Relaxed surfaces of CaNi4Ga8 (I4/mmm)

Miller indices refer to the conventional cell with roughly a = 8.6 Å, c = 5.2 Å. A slab's termination, or an adsorbate's site, needn't be the most stable one. Unless it was free, the lattice is the bulk crystal's, which may come from another functional.

A (100) slab (2 Ca, 16 Ga and 8 Ni atoms), relaxed in RPBE with the first 13 atoms held:
26
Lattice="5.2356 0 0 0 8.7141 0 0 0 22.3633" pbc="T T F"
Ca 0 0 6.08
Ga 2.618 1.952 6.112
Ga 2.618 6.762 6.112
Ga 0 3.055 6.203
Ga 0 5.659 6.203
Ga 2.618 4.357 7.548
Ga 2.618 0 8.209
Ni 1.309 2.179 8.439
Ni 3.927 2.179 8.439
Ni 1.309 6.536 8.439
Ni 3.927 6.536 8.439
Ga 0 4.357 8.668
Ga 0 0 9.246
Ga 2.618 1.323 10.649
Ga 0 2.364 10.643
Ca 2.618 4.357 10.557
Ga 0 6.351 10.643
Ga 2.618 7.391 10.649
Ni 1.339 2.229 12.696
Ni 3.897 2.229 12.696
Ni 1.339 6.485 12.696
Ni 3.897 6.485 12.696
Ga 0 0 12.842
Ga 0 4.357 13.001
Ga 2.618 0 13.176
Ga 2.618 4.357 13.5

A (100) slab (2 Ca, 16 Ga and 8 Ni atoms), relaxed in RPBE with the first 13 atoms held:
26
Lattice="5.2356 0 0 0 8.7141 0 0 0 22.3633" pbc="T T F"
Ga 2.618 4.357 6.334
Ga 2.618 0 6.742
Ga 0 4.357 6.865
Ga 0 0 7.057
Ni 1.338 2.231 7.187
Ni 3.898 2.231 7.187
Ni 1.338 6.483 7.187
Ni 3.898 6.483 7.187
Ga 2.618 1.371 9.246
Ga 0 2.408 9.246
Ca 2.618 4.357 9.246
Ga 0 6.306 9.246
Ga 2.618 7.343 9.246
Ga 0 0 10.911
Ga 0 4.357 11.171
Ni 1.321 2.156 11.359
Ni 3.915 2.156 11.359
Ni 1.321 6.558 11.359
Ni 3.915 6.558 11.359
Ga 2.618 0 11.931
Ga 2.618 4.357 12.321
Ga 0 3.04 13.611
Ga 0 5.674 13.611
Ga 2.618 2.045 13.815
Ga 2.618 6.669 13.815
Ca 0 0 14.005

A (100) slab with H added as an adsorbate (4 Ca, 32 Ga, 1 H and 16 Ni atoms), relaxed in RPBE with the first 26 atoms held:
53
Lattice="5.2356 8.7141 0 -5.2356 8.7141 0 0 0 22.3633" pbc="T T F"
Ca 0 0 6.08
Ga -2.618 6.762 6.112
Ga 2.618 6.762 6.112
Ca 0 8.714 6.08
Ga -2.618 10.666 6.112
Ga 2.618 10.666 6.112
Ga 0 3.055 6.203
Ga 0 5.659 6.203
Ga 0 11.769 6.203
Ga 0 14.373 6.203
Ga -2.618 4.357 7.548
Ga 2.618 4.357 7.548
Ga -2.618 8.714 8.209
Ga 2.618 8.714 8.209
Ni -1.309 2.179 8.439
Ni 1.309 2.179 8.439
Ni -3.927 6.536 8.439
Ni -1.309 6.536 8.439
Ni 1.309 6.536 8.439
Ni 3.927 6.536 8.439
Ni -1.309 10.893 8.439
Ni 1.309 10.893 8.439
Ga 0 4.357 8.668
Ga 0 13.071 8.668
Ga 0 0 9.246
Ga 0 8.714 9.246
Ca 2.618 4.367 10.545
Ga 0.009 2.383 10.616
Ga 0.013 6.341 10.619
Ga -2.618 7.401 10.626
Ga 2.618 7.387 10.634
Ga 2.618 10.011 10.606
Ga -2.618 10.064 10.625
Ga -0.009 11.097 10.616
Ga -0.013 15.055 10.619
Ca 2.618 13.051 10.773
Ni 1.334 2.301 12.688
Ni 1.342 6.5 12.69
Ni 3.894 6.5 12.69
Ni -3.947 6.635 12.656
Ni -1.288 6.635 12.656
Ni 1.31 10.879 12.654
Ni 3.926 10.879 12.654
Ni -1.334 11.015 12.688
Ga -0.006 0.043 12.865
Ga 0.006 8.757 12.865
Ga -0.074 4.388 13.003
Ga 0.074 13.102 13.003
Ga -2.618 8.822 13.142
H 2.618 11.776 13.098
Ga 2.618 8.687 13.182
Ga 2.618 4.4 13.471
Ga -2.618 5.138 14.058

A (100) slab with H added as an adsorbate (4 Ca, 32 Ga, 1 H and 16 Ni atoms), relaxed in RPBE with the first 26 atoms held:
53
Lattice="5.2356 8.7141 0 -5.2356 8.7141 0 0 0 22.3633" pbc="T T F"
Ca 0 0 6.08
Ga -2.618 6.762 6.112
Ga 2.618 6.762 6.112
Ca 0 8.714 6.08
Ga -2.618 10.666 6.112
Ga 2.618 10.666 6.112
Ga 0 3.055 6.203
Ga 0 5.659 6.203
Ga 0 11.769 6.203
Ga 0 14.373 6.203
Ga -2.618 4.357 7.548
Ga 2.618 4.357 7.548
Ga -2.618 8.714 8.209
Ga 2.618 8.714 8.209
Ni -1.309 2.179 8.439
Ni 1.309 2.179 8.439
Ni -3.927 6.536 8.439
Ni -1.309 6.536 8.439
Ni 1.309 6.536 8.439
Ni 3.927 6.536 8.439
Ni -1.309 10.893 8.439
Ni 1.309 10.893 8.439
Ga 0 4.357 8.668
Ga 0 13.071 8.668
Ga 0 0 9.246
Ga 0 8.714 9.246
Ca -2.618 4.357 10.546
Ga -0.003 2.363 10.623
Ga -0.003 6.351 10.623
Ga -2.617 7.389 10.636
Ga 2.617 7.398 10.626
Ga -2.618 10.03 10.626
Ga 2.618 10.039 10.636
Ga 0.004 11.077 10.623
Ga 0.004 15.066 10.623
Ca -2.617 13.071 10.727
Ni -1.343 2.237 12.678
Ni -3.892 6.477 12.678
Ni -1.343 6.477 12.678
Ni 1.331 6.521 12.662
Ni 3.904 6.521 12.662
Ni -3.904 10.907 12.662
Ni -1.331 10.907 12.662
Ni 1.343 10.951 12.678
Ga 0 0 12.769
Ga 0 8.714 12.769
Ga 0.038 4.357 12.971
Ga -0.037 13.071 12.972
Ga -2.618 8.714 13.188
Ga 2.618 8.714 13.188
Ga -2.618 4.357 13.473
Ga 2.618 4.357 13.768
H -2.616 13.071 15.347

A (100) slab with H added as an adsorbate (4 Ca, 32 Ga, 1 H and 16 Ni atoms), relaxed in RPBE with the first 26 atoms held:
53
Lattice="5.2356 8.7141 0 -5.2356 8.7141 0 0 0 22.3633" pbc="T T F"
Ga -2.618 4.357 6.334
Ga 2.618 4.357 6.334
Ga -2.618 8.714 6.742
Ga 2.618 8.714 6.742
Ga 0 4.357 6.865
Ga 0 13.071 6.865
Ga 0 0 7.057
Ga 0 8.714 7.057
Ni -1.338 2.231 7.187
Ni 1.338 2.231 7.187
Ni -1.338 6.483 7.187
Ni 1.338 6.483 7.187
Ni -1.338 10.946 7.187
Ni 1.338 10.946 7.187
Ni -1.338 15.197 7.187
Ni 1.338 15.197 7.187
Ga 0 2.408 9.246
Ca -2.618 4.357 9.246
Ca 2.618 4.357 9.246
Ga 0 6.306 9.246
Ga -2.618 7.343 9.246
Ga 2.618 7.343 9.246
Ga -2.618 10.085 9.246
Ga 2.618 10.085 9.246
Ga 0 11.122 9.246
Ga 0 15.021 9.246
Ga 0 0.014 10.905
Ga 0 8.7 10.905
Ga 0 4.357 11.13
Ga 0 13.071 11.167
Ni -1.328 6.538 11.365
Ni 1.328 6.538 11.365
Ni -3.924 6.57 11.359
Ni 3.924 6.57 11.359
Ni -3.908 10.89 11.365
Ni -1.311 10.858 11.359
Ni 1.311 10.858 11.359
Ni 3.908 10.89 11.365
Ga -2.618 8.714 11.945
Ga 2.618 8.714 11.945
Ga -2.615 13.071 12.323
Ga 2.615 13.071 12.323
Ga 0 2.806 13.511
Ga 0 5.909 13.511
Ga 0 11.785 13.606
Ga 0 14.358 13.606
Ga -2.639 6.674 13.811
Ga 2.639 6.674 13.811
Ga -2.597 10.754 13.811
Ga 2.597 10.754 13.811
Ca 0 8.812 14.018
Ca 0 17.33 14.018
H 0 4.357 14.314

A (100) slab with CO added as an adsorbate (1 C, 4 Ca, 32 Ga, 16 Ni and 1 O atoms), relaxed in RPBE with the first 26 atoms held:
54
Lattice="5.2356 8.7141 0 -5.2356 8.7141 0 0 0 22.3633" pbc="T T F"
Ca 0 0 6.08
Ga -2.618 6.762 6.112
Ga 2.618 6.762 6.112
Ca 0 8.714 6.08
Ga -2.618 10.666 6.112
Ga 2.618 10.666 6.112
Ga 0 3.055 6.203
Ga 0 5.659 6.203
Ga 0 11.769 6.203
Ga 0 14.373 6.203
Ga -2.618 4.357 7.548
Ga 2.618 4.357 7.548
Ga -2.618 8.714 8.209
Ga 2.618 8.714 8.209
Ni -1.309 2.179 8.439
Ni 1.309 2.179 8.439
Ni -3.927 6.536 8.439
Ni -1.309 6.536 8.439
Ni 1.309 6.536 8.439
Ni 3.927 6.536 8.439
Ni -1.309 10.893 8.439
Ni 1.309 10.893 8.439
Ga 0 4.357 8.668
Ga 0 13.071 8.668
Ga 0 0 9.246
Ga 0 8.714 9.246
Ca -2.601 4.347 10.553
Ca 2.601 4.347 10.553
Ga 0 6.393 10.617
Ga -2.628 7.391 10.63
Ga 2.628 7.391 10.63
Ga 0 14.979 10.603
Ga 0 2.35 10.685
Ga -2.642 10.032 10.656
Ga 2.642 10.032 10.656
Ga 0 11.059 10.655
Ga 0.001 17.286 12.495
Ni -1.354 6.528 12.681
Ni 1.355 6.529 12.681
Ni -1.384 10.929 12.694
Ni 1.384 10.929 12.694
Ni 1.348 15.15 12.665
Ni -1.347 15.15 12.665
Ga 0.001 4.477 12.803
Ga 0 8.723 12.83
Ni -1.258 2.212 12.941
Ni 1.259 2.212 12.94
Ga 0 13.044 12.982
Ga -2.639 8.697 13.206
Ga 2.64 8.697 13.206
Ga -2.618 4.378 13.509
Ga 2.619 4.378 13.509
C -0.001 2.088 14.397
O 0.003 1.991 15.574

A (100) slab with CO added as an adsorbate (1 C, 4 Ca, 32 Ga, 16 Ni and 1 O atoms), relaxed in RPBE with the first 26 atoms held:
54
Lattice="5.2356 8.7141 0 -5.2356 8.7141 0 0 0 22.3633" pbc="T T F"
Ca 0 0 6.08
Ga -2.618 6.762 6.112
Ga 2.618 6.762 6.112
Ca 0 8.714 6.08
Ga -2.618 10.666 6.112
Ga 2.618 10.666 6.112
Ga 0 3.055 6.203
Ga 0 5.659 6.203
Ga 0 11.769 6.203
Ga 0 14.373 6.203
Ga -2.618 4.357 7.548
Ga 2.618 4.357 7.548
Ga -2.618 8.714 8.209
Ga 2.618 8.714 8.209
Ni -1.309 2.179 8.439
Ni 1.309 2.179 8.439
Ni -3.927 6.536 8.439
Ni -1.309 6.536 8.439
Ni 1.309 6.536 8.439
Ni 3.927 6.536 8.439
Ni -1.309 10.893 8.439
Ni 1.309 10.893 8.439
Ga 0 4.357 8.668
Ga 0 13.071 8.668
Ga 0 0 9.246
Ga 0 8.714 9.246
Ca -2.602 13.08 10.544
Ca 2.609 13.083 10.549
Ga 0.014 2.401 10.616
Ga 0.007 6.359 10.63
Ga -2.619 7.398 10.634
Ga -2.606 10.04 10.632
Ga 2.641 10.05 10.615
Ga 0.01 11.062 10.622
Ga 2.633 7.392 10.667
Ga -0.04 15.088 10.685
Ni -1.326 2.238 12.668
Ni -3.857 6.469 12.664
Ni -1.322 6.485 12.69
Ni 1.354 6.482 12.664
Ga -5.2 8.768 12.664
Ni -3.882 10.939 12.673
Ni -1.327 10.932 12.678
Ni 1.356 10.927 12.685
Ga 0.002 8.707 12.831
Ga 0.04 13.019 12.886
Ga 0.008 4.357 12.971
Ga 2.619 8.762 13.125
Ni -1.282 15.218 13.071
Ga -2.604 8.709 13.182
Ga -2.59 4.338 13.495
Ga -2.631 12.986 13.475
C -0.968 15.346 14.821
O -0.778 15.427 15.964

A (100) slab (4 Ca, 32 Ga and 16 Ni atoms), relaxed in RPBE with the first 26 atoms held:
52
Lattice="5.2356 8.7141 0 -5.2356 8.7141 0 0 0 22.3633" pbc="T T F"
Ca 0 0 6.08
Ga -2.618 6.762 6.112
Ga 2.618 6.762 6.112
Ca 0 8.714 6.08
Ga -2.618 10.666 6.112
Ga 2.618 10.666 6.112
Ga 0 3.055 6.203
Ga 0 5.659 6.203
Ga 0 11.769 6.203
Ga 0 14.373 6.203
Ga -2.618 4.357 7.548
Ga 2.618 4.357 7.548
Ga -2.618 8.714 8.209
Ga 2.618 8.714 8.209
Ni -1.309 2.179 8.439
Ni 1.309 2.179 8.439
Ni -3.927 6.536 8.439
Ni -1.309 6.536 8.439
Ni 1.309 6.536 8.439
Ni 3.927 6.536 8.439
Ni -1.309 10.893 8.439
Ni 1.309 10.893 8.439
Ga 0 4.357 8.668
Ga 0 13.071 8.668
Ga 0 0 9.246
Ga 0 8.714 9.246
Ca -2.617 4.356 10.55
Ca 2.617 4.356 10.55
Ga 0 2.353 10.635
Ga 0 6.361 10.635
Ga -2.618 7.393 10.639
Ga 2.618 7.393 10.639
Ga -2.617 10.034 10.64
Ga 2.617 10.034 10.64
Ga 0 11.067 10.635
Ga 0 15.073 10.635
Ni -1.34 2.229 12.691
Ni 1.34 2.229 12.691
Ni -3.895 6.482 12.69
Ni -1.34 6.483 12.691
Ni 1.34 6.483 12.691
Ni 3.895 6.482 12.69
Ni -1.34 10.943 12.691
Ni 1.34 10.943 12.691
Ga 0 8.713 12.824
Ga 0 17.426 12.82
Ga 0 4.357 12.994
Ga 0 13.07 12.994
Ga -2.618 8.713 13.166
Ga 2.618 8.713 13.166
Ga -2.618 4.356 13.491
Ga 2.618 4.356 13.491

A (100) slab (3 Ca, 24 Ga and 12 Ni atoms), relaxed in r2SCAN with the first 13 atoms held:
39
Lattice="5.1169 0 0 0 8.5037 0 0 0 26.4351" pbc="T T F"
Ga 2.558 4.252 11.762
Ga 2.558 0 12.331
Ni 1.279 2.126 12.547
Ni 3.838 2.126 12.547
Ni 1.279 6.378 12.547
Ni 3.838 6.378 12.547
Ga 0 4.252 12.763
Ga 0 0 13.333
Ga 2.558 1.34 14.673
Ga 0 2.342 14.673
Ca 2.558 4.252 14.673
Ga 0 6.162 14.673
Ga 2.558 7.163 14.673
Ga 0 0 7.611
Ga 0 4.252 7.981
Ga 2.558 0 8.109
Ga 2.558 4.252 8.172
Ni 1.252 2.077 8.389
Ni 3.865 2.077 8.389
Ni 1.252 6.427 8.389
Ni 3.865 6.427 8.389
Ga 2.558 1.979 10.396
Ga 0 2.95 10.399
Ga 0 5.553 10.399
Ga 2.558 6.524 10.396
Ca 0 0 10.452
Ga 0 0 16.143
Ga 0 4.252 16.565
Ni 1.288 2.139 16.755
Ni 3.829 2.139 16.755
Ni 1.288 6.364 16.755
Ni 3.829 6.364 16.755
Ga 2.558 0 17.201
Ga 2.558 4.252 17.629
Ga 2.558 1.981 19.044
Ga 0 2.985 18.956
Ga 0 5.518 18.956
Ga 2.558 6.522 19.044
Ca 0 0 19.212

A (101) slab (3 Ca, 24 Ga and 12 Ni atoms), relaxed in r2SCAN with the first 15 atoms held:
39
Lattice="6.5347 0 0 1.0017 6.4575 0 0 0 27.8795" pbc="T T F"
Ga 5.292 4.534 11.601
Ga 1.894 1.623 11.894
Ga 4.29 0.592 12.585
Ni 6.034 2.37 12.585
Ga 1.243 4.149 12.585
Ni 3.267 5.599 12.585
Ga 3.639 3.118 13.277
Ga 0.241 0.206 13.57
Ga 2.637 0.494 14.778
Ni 5.032 1.512 14.778
Ga 0.893 2.53 14.778
Ni 2.266 4.741 14.778
Ca 5.533 4.741 14.778
Ga 3.289 2.818 15.985
Ga 7.427 6.364 16.279
Ga 3.807 3.262 7.639
Ga 6.026 5.164 7.971
Ga 6.236 2.488 8.178
Ga 3.415 5.781 8.178
Ni 4.301 0.978 8.365
Ni 1.625 4.1 8.365
Ga 2.143 1.836 9.079
Ca 7.481 6.41 10.263
Ga 4.656 2.256 10.426
Ga 2.943 4.256 10.426
Ni 3.224 0.061 10.467
Ni 0.555 3.176 10.467
Ni 4.046 0.612 16.906
Ni 1.225 3.905 16.906
Ga 5.752 2.418 16.995
Ga 3.271 5.313 16.995
Ga 1.684 1.443 17.578
Ga 5.749 4.926 18.118
Ni 6.873 2.947 19.053
Ni 3.965 6.34 19.053
Ga 5.363 0.772 19.218
Ga 1.585 5.181 19.218
Ca 3.606 3.089 19.438
Ga 1.295 1.109 20.193

A (310) slab (4 Ca, 32 Ga and 16 Ni atoms), relaxed in r2SCAN with the first 19 atoms held:
52
Lattice="5.1169 0 0 2.5584 13.4455 0 0 0 25.2454" pbc="T T F"
Ga 2.558 8.14 10.516
Ni 1.279 2.689 10.94
Ni 3.838 2.689 10.94
Ga 5.117 4.774 11.407
Ga 2.558 10.684 11.364
Ga 5.117 11.634 11.68
Ga 5.117 8.988 12.211
Ca 0 0 12.284
Ni 1.279 6.723 12.284
Ni 3.838 6.723 12.284
Ga 2.558 4.458 12.357
Ga 2.558 1.812 12.888
Ga 5.117 2.762 13.205
Ga 2.558 8.671 13.162
Ni 3.838 10.756 13.629
Ni 6.396 10.756 13.629
Ga 5.117 5.305 14.053
Ga 5.117 12.842 14.096
Ga 2.558 6.256 14.369
Ga 2.56 12.821 7.488
Ga 5.115 6.369 7.647
Ga 2.56 0.011 7.784
Ni 3.822 8.187 8.501
Ni 6.412 8.186 8.5
Ga 2.559 10.265 8.53
Ga 2.56 2.481 8.569
Ga 5.117 3.654 8.832
Ga 5.118 10.192 8.897
Ca 2.558 5.404 9.301
Ga 5.117 1.04 9.521
Ni 3.827 12.156 9.657
Ni 6.409 12.155 9.658
Ga 5.117 7.199 10.243
Ga 2.559 0.621 10.508
Ni 1.267 1.333 14.932
Ni 3.852 1.333 14.928
Ga 2.558 3.552 14.933
Ca 5.117 8.186 14.999
Ga 2.561 12.547 15.135
Ga 2.559 9.937 15.551
Ga 5.118 3.206 16.018
Ni 1.262 5.3 16.222
Ni 3.855 5.299 16.223
Ga 5.116 10.958 16.61
Ga 2.56 0.013 16.733
Ga 5.118 0.745 17.283
Ga 2.559 7.053 17.258
Ni 3.842 9.074 17.397
Ni 6.393 9.074 17.393
Ga 5.117 6.937 17.599
Ca 2.56 2.895 17.776
Ga 2.559 11.167 17.986

A (111) slab (6 Ca, 48 Ga and 24 Ni atoms), relaxed in r2SCAN with the first 29 atoms held:
78
Lattice="9.9245 0 0 -2.6382 9.5674 0 0 0 26.0964" pbc="T T F"
Ga 2.324 3.201 10.793
Ga 4.819 6.476 10.793
Ca 7.286 2.009 11.407
Ga 2.324 0.818 12.021
Ga 7.116 7.11 12.021
Ga 1.005 5.095 12.282
Ga 2.641 7.244 12.282
Ni 4.805 0.12 12.381
Ni 9.767 0.12 12.381
Ni 3.486 4.903 12.381
Ni 8.448 4.903 12.381
Ga 4.331 2.563 12.48
Ga 5.967 4.711 12.48
Ga -0.144 2.697 12.741
Ga 4.648 8.989 12.741
Ca -0.314 7.797 13.355
Ga 2.154 3.33 13.97
Ga 4.648 6.606 13.97
Ga 5.967 1.316 14.231
Ga 7.604 3.465 14.231
Ni 3.486 1.124 14.33
Ni 8.448 1.124 14.33
Ni 2.167 5.908 14.33
Ni 7.129 5.908 14.33
Ga 1.005 0.932 14.429
Ga 6.655 8.351 14.429
Ga -0.314 5.21 14.69
Ga 2.181 8.485 14.69
Ca 4.648 4.018 15.304
Ca 9.835 0.068 7.38
Ga -0.322 5.163 8.131
Ga 2.224 8.505 8.131
Ga 6.931 0.533 8.43
Ga 8.615 2.744 8.43
Ga 3.651 3.032 8.362
Ga 5.334 5.242 8.362
Ni -0.102 7.636 8.532
Ni 1.199 2.814 8.589
Ni 4.892 7.664 8.589
Ga 2.522 0.591 8.706
Ni 6.171 2.858 8.727
Ga 7.387 6.979 8.706
Ca 2.362 5.76 9.25
Ga 4.828 1.265 9.98
Ga 7.35 4.577 9.98
Ga 0.315 1.439 10.31
Ga 5.983 8.882 10.31
Ni -0.146 3.889 10.494
Ni 4.789 3.911 10.502
Ni -1.458 8.668 10.486
Ni 3.498 8.674 10.494
Ga -0.617 6.34 10.562
Ga 1.01 8.477 10.562
Ga -0.354 2.779 15.958
Ga 4.513 9.17 15.958
Ni 2.155 2.136 16.208
Ni 7.107 2.146 16.208
Ni 0.83 6.926 16.191
Ni 5.8 6.923 16.208
Ga -1.625 7.089 16.156
Ga 0.02 9.249 16.156
Ga 1.692 4.59 16.404
Ga 3.311 6.716 16.404
Ga 4.588 1.459 16.724
Ga 7.099 4.756 16.724
Ca 9.604 0.244 17.585
Ni 5.709 3.21 17.987
Ni 0.782 3.188 18.075
Ni -0.515 7.95 18.145
Ni 4.421 7.966 18.075
Ga -0.178 5.499 18.181
Ga 1.938 8.278 18.181
Ga 3.271 3.33 18.266
Ga 4.945 5.528 18.266
Ga 6.568 0.793 18.37
Ga 8.268 3.025 18.37
Ga 2.471 0.816 18.576
Ga 7.157 6.968 18.576
